Relaxed structures: Cmc21 SrBi2Ta2O9(100) on Cmce Bi2TeO6(010)

1 cell of SrBi2Ta2O9(100) on 1 of Bi2TeO6(010), with [001] along [100]; the film is strained by −2.8% and −2.9% in the plane and +2.4% along its normal. The learned potential PET-MAD placed the film on the substrate, for up to three pairs of terminations. DFT then relaxed up to 6 Å on each side of the interface, with the rest of the substrate held and the rest of the film rigid, and the same atoms of each slab alone.

The strained slab of Cmc21 SrBi2Ta2O9(100) alone (8 Bi, 36 O, 4 Sr and 8 Ta atoms), relaxed in r2SCAN+rVV10:
56
Lattice="5.362 0 0 0 5.3732 0 0 0 40.32" pbc="T T F"
O 1.29 0.928 7.469
O 3.97 1.783 7.47
Bi 4.979 0.362 8.513
Bi 2.299 2.343 8.521
O 2.71 0.649 9.879
O 0.028 2.049 9.879
O 1.627 3.807 11.583
O 4.308 4.262 11.585
Ta 2.702 0.036 11.666
Ta 0.021 2.659 11.666
O 1.259 1.202 12.163
O 3.94 1.493 12.164
Sr 5.297 0.013 13.82
Sr 2.618 2.682 13.821
O 0.058 2.905 13.824
O 2.736 5.164 13.823
O 1.21 1.165 15.597
O 3.893 1.528 15.602
Ta 2.703 0.013 16
Ta 0.024 2.682 15.999
O 1.643 3.782 15.989
O 4.32 4.283 15.984
O 2.712 0.32 17.86
O 0.038 2.377 17.861
Bi 5.202 0.136 18.872
Bi 2.517 2.557 18.87
O 1.237 4.008 20.143
O 3.921 4.062 20.145
O 1.237 1.318 20.17
O 3.92 1.376 20.17
Bi 5.204 2.82 21.439
Bi 2.522 5.245 21.44
O 2.715 3.007 22.459
O 0.034 5.062 22.457
O 1.636 1.101 24.335
O 4.315 1.591 24.333
Ta 2.704 2.701 24.317
Ta 0.024 5.368 24.314
O 1.213 3.856 24.719
O 3.896 4.211 24.721
O 0.058 0.219 26.499
O 2.736 2.477 26.498
Sr 5.297 2.699 26.495
Sr 2.618 5.368 26.497
O 1.261 3.888 28.157
O 3.942 4.177 28.157
O 1.63 1.118 28.732
O 4.31 1.575 28.724
Ta 2.705 2.72 28.654
Ta 0.024 5.348 28.652
O 2.697 3.319 30.442
O 0.014 4.754 30.442
Bi 5 3.056 31.794
Bi 2.32 5.024 31.783
O 1.29 3.637 32.862
O 3.97 4.451 32.861
